Relaxed structures from a DFT study of the gas-phase insertion TiF4 + SiH2 → Ti(SiH2F)F3

They can include metastable forms and fragments. Learned potentials proposed many of the starting structures.

A free molecule (4 F, 2 H, 1 Si and 1 Ti atoms, singlet), relaxed in ωB97X-D3(BJ):
8
pbc="F F F"
Ti 1.318 -0.059 0.222
F 1.541 1.087 1.526
F 1.989 0.396 -1.329
F 1.496 -1.745 0.66
F -1.608 1.524 -0.618
Si -1.2 0.024 -0.195
H -1.583 -0.892 -1.301
H -1.953 -0.334 1.036
